Relaxed structures from a DFT study of these cases:
- bis(cyclopentadienyl)ruthenium adsorbed on AlN(0001), with NH2 on three in four of the top Al atoms and NH3 on the rest
- the reaction N-H* + RuCp2 → N-Ru(C5H5)* + CpH (RuCp2 = bis(cyclopentadienyl)ruthenium) on AlN(0001), with NH2 on three in four of the top Al atoms and NH3 on the rest

They can include metastable forms and reference structures, such as a clean host or a free molecule. Learned potentials proposed many of the starting structures, and made any amorphous part.

A slab (Al48H36N60), relaxed in r2SCAN+rVV10 with the first 57 atoms held:
144
Lattice="10.7517 0 0 -5.3759 9.3113 0 0 0 32.5" pbc="T T F"
H 1.787 0.009 6
H -0.886 1.552 6
H 1.786 3.095 6
H 7.163 3.113 6
H 4.49 4.656 6
H 1.787 6.216 6
H 7.163 6.199 6
H -0.885 7.759 6
H 1.787 9.303 6
N 7.169 0.002 7.022
N 4.48 1.552 7.023
N 9.854 1.552 7.022
N 1.793 3.106 7.022
N 7.169 3.103 7.022
N -0.896 4.656 7.023
N 4.478 4.656 7.022
N -3.583 6.209 7.023
N 1.793 6.206 7.022
N -0.897 7.76 7.023
N 4.48 7.759 7.023
N -3.583 9.31 7.023
Al 3.621 0.063 7.587
Al 0.896 1.552 7.617
Al 6.199 1.552 7.587
Al 3.62 3.041 7.587
Al -1.755 3.167 7.587
Al 0.823 4.656 7.587
Al 6.272 4.656 7.617
Al -1.755 6.144 7.587
Al 3.62 6.271 7.587
Al 0.896 7.76 7.617
Al 6.199 7.759 7.587
Al 3.621 9.248 7.587
N 3.584 0 9.482
N 8.96 0 9.482
N 0.896 1.552 9.482
N 6.272 1.552 9.482
N -1.792 3.104 9.482
N 3.584 3.104 9.482
N 0.896 4.656 9.482
N 6.272 4.656 9.482
N -1.792 6.207 9.482
N 3.584 6.207 9.482
N -4.48 7.759 9.482
N 0.896 7.759 9.482
Al 1.792 0 10.07
Al 7.168 0 10.07
Al -0.896 1.552 10.07
Al 4.48 1.552 10.07
Al 1.792 3.104 10.07
Al 7.168 3.104 10.07
Al -0.896 4.656 10.07
Al 4.48 4.656 10.07
Al -3.584 6.207 10.07
Al 1.792 6.207 10.07
Al -0.896 7.759 10.07
Al 4.48 7.759 10.07
N -0.889 1.549 11.946
N 7.167 3.111 11.946
N 1.787 9.307 11.946
N 1.794 0.005 11.951
N 4.478 1.551 11.958
N 1.788 3.102 11.952
N -0.895 4.658 11.958
N 4.483 4.653 11.952
N 1.793 6.212 11.952
N 7.163 6.207 11.951
N -0.893 7.755 11.951
N 4.481 7.758 11.958
Al 8.954 0.004 12.553
Al 0.898 1.552 12.582
Al 6.278 1.555 12.553
Al 3.578 3.107 12.567
Al 8.959 3.097 12.553
Al 0.902 4.659 12.567
Al 6.271 4.657 12.582
Al -1.8 6.21 12.567
Al 3.584 6.2 12.567
Al -4.473 7.765 12.567
Al 0.895 7.758 12.582
Al -1.79 9.303 12.567
N 8.947 0.004 14.427
N 6.282 1.561 14.428
N 8.963 3.091 14.427
N 0.898 1.551 14.461
N 3.573 3.1 14.452
N 0.899 4.668 14.451
N 6.272 4.657 14.461
N -1.812 6.203 14.452
N 3.593 6.199 14.451
N -4.474 7.778 14.452
N 0.894 7.758 14.461
N -1.778 9.296 14.452
Al 4.49 1.55 14.97
Al -0.902 4.648 14.97
Al 4.476 7.768 14.97
Al 1.81 0.017 15.085
Al 7.159 0.006 15.063
Al 9.855 1.541 15.063
Al 1.779 3.108 15.089
Al 7.178 3.108 15.063
Al 4.483 4.641 15.09
Al 1.803 6.217 15.088
Al 7.144 6.214 15.085
Al -0.89 7.735 15.085
N 7.038 0.022 16.924
N 1.953 0.153 16.927
N 9.903 1.427 16.924
N 4.585 1.545 16.901
N 1.63 3.158 16.933
N 7.255 3.204 16.924
N 4.517 4.488 16.934
N -0.952 4.568 16.9
N 1.926 6.321 16.932
N 6.957 6.269 16.928
N -0.841 7.544 16.928
N 4.435 7.854 16.901
H 5.419 0.982 17.174
H -0.022 1.932 17.24
H 4.698 2.52 17.209
H 6.406 3.667 17.243
H -0.163 3.986 17.209
H -1.856 4.126 17.174
H 3.536 7.462 17.211
H 1.689 8.364 17.239
H 4.504 8.859 17.172
H 3.715 1.155 17.271
H -0.857 5.519 17.269
H 5.21 7.297 17.271
H 7.819 0.453 17.403
H 9.139 1.888 17.402
H 7.236 2.31 17.4
H 1.806 4.02 17.426
H 3.687 4.207 17.433
H 2.591 5.735 17.414
H -3.588 7.14 17.395
H -1.695 7.289 17.403
H -2.769 8.852 17.394
H 1.133 0.267 17.507
H 1.976 2.369 17.463
H 5.032 5.181 17.462
H 7.27 5.501 17.506
H 1.073 6.405 17.468
H -0.32 8.191 17.505

A slab (Al48C5H40N60Ru), relaxed in r2SCAN+rVV10 with the first 57 atoms held:
154
Lattice="10.7517 0 0 -5.3759 9.3113 0 0 0 32.5" pbc="T T F"
H 1.787 0.009 6
H -0.886 1.552 6
H 1.786 3.095 6
H 7.163 3.113 6
H 4.49 4.656 6
H 1.787 6.216 6
H 7.163 6.199 6
H -0.885 7.759 6
H 1.787 9.303 6
N 7.169 0.002 7.022
N 4.48 1.552 7.023
N 9.854 1.552 7.022
N 1.793 3.106 7.022
N 7.169 3.103 7.022
N -0.896 4.656 7.023
N 4.478 4.656 7.022
N -3.583 6.209 7.023
N 1.793 6.206 7.022
N -0.897 7.76 7.023
N 4.48 7.759 7.023
N -3.583 9.31 7.023
Al 3.621 0.063 7.587
Al 0.896 1.552 7.617
Al 6.199 1.552 7.587
Al 3.62 3.041 7.587
Al -1.755 3.167 7.587
Al 0.823 4.656 7.587
Al 6.272 4.656 7.617
Al -1.755 6.144 7.587
Al 3.62 6.271 7.587
Al 0.896 7.76 7.617
Al 6.199 7.759 7.587
Al 3.621 9.248 7.587
N 3.584 0 9.482
N 8.96 0 9.482
N 0.896 1.552 9.482
N 6.272 1.552 9.482
N -1.792 3.104 9.482
N 3.584 3.104 9.482
N 0.896 4.656 9.482
N 6.272 4.656 9.482
N -1.792 6.207 9.482
N 3.584 6.207 9.482
N -4.48 7.759 9.482
N 0.896 7.759 9.482
Al 1.792 0 10.07
Al 7.168 0 10.07
Al -0.896 1.552 10.07
Al 4.48 1.552 10.07
Al 1.792 3.104 10.07
Al 7.168 3.104 10.07
Al -0.896 4.656 10.07
Al 4.48 4.656 10.07
Al -3.584 6.207 10.07
Al 1.792 6.207 10.07
Al -0.896 7.759 10.07
Al 4.48 7.759 10.07
N 1.787 0.005 11.95
N 7.167 0.002 11.947
N 1.794 6.209 11.941
N -0.896 7.757 11.944
N -0.893 1.554 11.953
N 4.481 1.554 11.954
N 1.788 3.101 11.951
N 7.17 3.111 11.954
N -0.894 4.654 11.962
N 4.483 4.652 11.954
N 7.164 6.203 11.952
N 4.48 7.755 11.959
Al -1.794 9.31 12.549
Al 8.96 0.002 12.558
Al 0.894 1.555 12.584
Al 6.276 1.559 12.56
Al 3.577 3.107 12.567
Al 8.96 3.101 12.576
Al 0.907 4.662 12.572
Al 6.269 4.655 12.591
Al -1.796 6.208 12.56
Al 3.578 6.197 12.574
Al -4.475 7.759 12.563
Al 0.899 7.755 12.555
N 3.585 0 14.427
N 6.276 1.564 14.444
N 0.911 4.671 14.449
N -1.795 6.211 14.447
N -4.471 7.762 14.448
N 0.891 7.765 14.412
N 3.581 9.305 14.438
N 0.892 1.551 14.464
N -1.785 3.103 14.471
N 3.572 3.095 14.451
N 6.269 4.657 14.472
N 3.581 6.194 14.457
Al 4.485 1.548 14.976
Al -0.881 4.665 14.983
Al 4.477 7.748 14.975
Al -0.878 7.768 15.017
Al 1.779 9.296 15.023
Al 1.797 0.006 15.064
Al 9.854 1.536 15.093
Al 1.776 3.112 15.08
Al 7.177 3.113 15.103
Al 4.474 4.64 15.091
Al 1.785 6.249 15.142
Al 7.164 6.21 15.082
N 7.142 0.038 16.89
N 1.869 0.11 16.926
N 9.901 1.397 16.947
N 4.419 1.522 16.922
N 7.211 3.099 16.943
N 1.609 3.159 16.924
N 4.501 4.446 16.937
N -0.711 4.789 16.916
N 7.023 6.175 16.942
N 1.621 6.433 16.944
N 4.503 7.73 16.918
N -0.909 7.835 16.894
H 0.086 5.494 17.097
H 7.027 1.018 17.166
H 3.48 1.149 17.168
H 4.515 2.504 17.231
H 5.309 7.153 17.209
H -1.571 8.531 17.214
H 4.628 8.701 17.246
H 2.691 9.13 17.229
H 1.04 0.58 17.278
H -0.328 3.905 17.258
H 7.073 5.214 17.273
H -1.286 6.972 17.258
H 3.619 7.335 17.27
H 5.102 0.93 17.408
H -0.154 2.013 17.358
H 1.701 4.064 17.367
H 3.593 4.379 17.376
H -1.56 5.015 17.422
H -3.504 8.539 17.421
H 9.047 1.496 17.477
H 2.025 2.463 17.526
H 8.033 3.073 17.523
H 6.401 3.369 17.485
H 5.052 5.11 17.465
H 2.229 5.86 17.521
H -3.162 6.732 17.565
Ru 0.81 7.927 18.277
H 6.054 0.973 20.018
C 0.106 6.95 20.048
C 1.539 7.033 20.045
C -0.379 8.308 19.993
C 1.938 8.406 20.025
H -1.42 8.607 19.979
C 0.732 9.204 19.995
H 2.216 6.189 20.063
H 2.952 8.776 20.081
H -0.487 6.053 20.164

A slab (Al48C5H40N60Ru), relaxed in r2SCAN+rVV10 with the first 57 atoms held:
154
Lattice="10.7517 0 0 -5.3759 9.3113 0 0 0 32.5" pbc="T T F"
H 1.787 0.009 6
H -0.886 1.552 6
H 1.786 3.095 6
H 7.163 3.113 6
H 4.49 4.656 6
H 1.787 6.216 6
H 7.163 6.199 6
H -0.885 7.759 6
H 1.787 9.303 6
N 7.169 0.002 7.022
N 4.48 1.552 7.023
N 9.854 1.552 7.022
N 1.793 3.106 7.022
N 7.169 3.103 7.022
N -0.896 4.656 7.023
N 4.478 4.656 7.022
N -3.583 6.209 7.023
N 1.793 6.206 7.022
N -0.897 7.76 7.023
N 4.48 7.759 7.023
N -3.583 9.31 7.023
Al 3.621 0.063 7.587
Al 0.896 1.552 7.617
Al 6.199 1.552 7.587
Al 3.62 3.04 7.587
Al -1.755 3.167 7.587
Al 0.823 4.656 7.587
Al 6.272 4.656 7.617
Al -1.755 6.144 7.587
Al 3.62 6.271 7.587
Al 0.896 7.76 7.617
Al 6.199 7.759 7.587
Al 3.621 9.248 7.587
N 3.584 0 9.482
N 8.96 0 9.482
N 0.896 1.552 9.482
N 6.272 1.552 9.482
N -1.792 3.104 9.482
N 3.584 3.104 9.482
N 0.896 4.656 9.482
N 6.272 4.656 9.482
N -1.792 6.208 9.482
N 3.584 6.208 9.482
N -4.48 7.759 9.482
N 0.896 7.759 9.482
Al 1.792 0 10.07
Al 7.168 0 10.07
Al -0.896 1.552 10.07
Al 4.48 1.552 10.07
Al 1.792 3.104 10.07
Al 7.168 3.104 10.07
Al -0.896 4.656 10.07
Al 4.48 4.656 10.07
Al -3.584 6.208 10.07
Al 1.792 6.208 10.07
Al -0.896 7.759 10.07
Al 4.48 7.759 10.07
N 1.79 0.005 11.95
N 7.167 0.001 11.945
N -0.89 1.556 11.949
N 1.793 6.205 11.95
N -0.896 7.755 11.945
N 4.477 1.554 11.954
N 1.788 3.103 11.954
N 7.167 3.112 11.95
N -0.895 4.656 11.958
N 4.482 4.653 11.955
N 7.167 6.203 11.953
N 4.482 7.754 11.955
Al 8.964 0.005 12.547
Al 0.895 7.756 12.547
Al 0.897 1.555 12.584
Al 6.274 1.561 12.552
Al -1.792 3.105 12.576
Al 3.576 3.107 12.572
Al 0.894 4.654 12.582
Al 6.27 4.656 12.587
Al -1.793 6.204 12.576
Al 3.583 6.2 12.567
Al -4.472 7.759 12.56
Al -1.793 9.306 12.553
N 6.27 1.559 14.431
N -4.472 7.764 14.443
N 0.898 7.762 14.41
N -1.786 9.304 14.435
N 3.588 9.307 14.422
N 0.901 1.553 14.463
N 3.574 3.097 14.459
N 8.958 3.099 14.456
N 0.897 4.666 14.469
N 6.265 4.659 14.468
N -1.793 6.215 14.461
N 3.584 6.204 14.46
Al 4.486 1.546 14.975
Al -0.873 7.766 15.04
Al 4.483 7.761 14.974
Al 1.789 9.305 14.998
Al 1.799 0.005 15.062
Al 9.854 1.547 15.077
Al 1.776 3.112 15.099
Al 7.174 3.106 15.092
Al 4.479 4.642 15.098
Al -0.902 4.654 15.085
Al 1.787 6.234 15.055
Al 7.165 6.208 15.075
N 7.223 0.047 16.863
N 1.896 0.079 16.927
N 9.919 1.407 16.933
N 4.422 1.462 16.919
N 7.145 2.986 16.94
N 1.699 3.131 16.938
N 4.45 4.474 16.94
N -0.88 4.784 16.935
N 6.99 6.219 16.939
N 1.689 6.355 16.94
N -0.774 7.777 16.926
N 4.558 7.803 16.921
H 7.047 1.031 17.12
H 3.488 1.052 17.148
H 2.815 9.27 17.143
H 0.867 5.778 17.167
H -0.928 6.806 17.205
H 5.392 7.236 17.187
H 4.708 8.801 17.181
H 1.087 0.552 17.315
H -0.096 2.032 17.259
H 4.499 2.416 17.288
H 3.55 4.183 17.307
H -1.776 5.006 17.35
H 6.903 5.27 17.289
H 5.117 0.864 17.379
H 9.077 1.684 17.422
H 7.957 3.32 17.44
H 6.316 3.366 17.384
H -0.515 3.981 17.429
H 2.473 5.878 17.375
H 3.731 7.478 17.423
H -1.512 8.317 17.362
H -3.485 8.488 17.386
H 2.009 2.388 17.545
H 1.5 3.948 17.492
H -3.029 6.646 17.492
H 4.869 5.15 17.563
Ru 0.974 7.984 18.28
H 7.257 0.869 19.874
H 4.633 0.28 20.02
C 2.222 7.968 20.024
C 0.068 8.876 19.994
C 1.464 9.185 19.951
H 1.499 5.837 20.13
H -0.971 6.875 20.146
C 1.262 6.892 20.083
C -0.052 7.439 20.079
H 3.296 7.883 20.109
